Relaxed point defects in Ti4N5 (I4/m)

Each is one defect in a periodic cell, named by the atoms that it adds and removes. Nearby atoms may have rearranged, and its site needn't be the most stable one. Unless it was free, the lattice is the bulk crystal's, which may come from another functional.

One interstitial Co atom (CoN40Ti32, net moment 1.3 μB), relaxed in PBEsol with the lattice free:
73
Lattice="-6.6014 6.6014 0 6.6014 6.6014 0 0 -6.6014 -8.2392" pbc="T T T"
N 0.002 -6.596 -8.236
Ti 0.684 -4.681 -8.233
N -1.251 -3.997 -8.229
N -2.597 -1.247 -8.229
Ti 1.917 -0.675 -8.233
N 0.002 0.006 -8.236
Ti -1.913 0.687 -8.233
N 2.601 1.259 -8.229
N 1.255 4.008 -8.228
Ti -0.679 4.692 -8.233
Ti 1.395 -2.596 -6.183
N -0.698 -2.048 -6.17
Ti -2.594 -1.324 -6.202
N 2.066 -0.685 -6.178
N -2.061 0.696 -6.178
N 4.55 0.706 -6.17
Ti 2.599 1.336 -6.202
Ti -3.997 1.399 -6.183
N -5.909 2.069 -6.178
N 0.703 2.06 -6.17
Ti -1.39 2.608 -6.183
Ti 5.274 2.602 -6.202
N -3.298 3.306 -6.181
Ti 1.332 4.011 -6.202
N -0.688 4.544 -6.178
Ti -2.6 5.214 -6.183
N 2.056 5.906 -6.17
N 3.303 3.306 -6.086
Ti -0.648 -1.865 -4.116
Ti 1.968 -0.689 -4.116
N 0.002 0.006 -4.116
Ti -1.963 0.701 -4.116
N -4.015 1.257 -4.116
N 2.623 1.305 -4.116
Ti 0.652 1.876 -4.116
N -1.249 2.59 -4.116
N 5.305 2.626 -4.116
Co 3.303 3.306 -4.116
N -5.347 4.023 -4.116
N 1.301 3.987 -4.116
Ti -0.693 4.642 -4.116
N 3.983 5.308 -4.116
N -2.582 5.355 -4.116
Ti 1.873 5.957 -4.116
N 0.002 6.607 -4.116
Ti -1.868 7.257 -4.116
Ti 0.697 8.572 -4.116
N -2.061 0.696 -2.054
N 0.703 2.06 -2.062
N -3.298 3.306 -2.051
N 3.303 3.306 -2.147
N -0.688 4.544 -2.054
N 5.903 4.553 -2.062
N -4.536 5.917 -2.054
N 2.056 5.906 -2.062
N -2.051 7.308 -2.062
N 0.693 8.671 -2.054
Ti 2.599 1.336 -2.03
Ti -1.39 2.608 -2.049
Ti -5.206 4.005 -2.049
Ti 1.332 4.011 -2.03
Ti -2.6 5.214 -2.049
Ti 4.007 5.277 -2.03
Ti 2.605 8 -2.049
Ti -1.328 9.204 -2.03
N 1.255 4.008 -0.004
Ti -0.679 4.692 0
N 4.005 5.354 -0.004
Ti -4.684 5.926 0
Ti 4.689 7.288 0
N -4 7.86 -0.004
Ti 0.684 8.522 0
N -1.251 9.206 -0.004
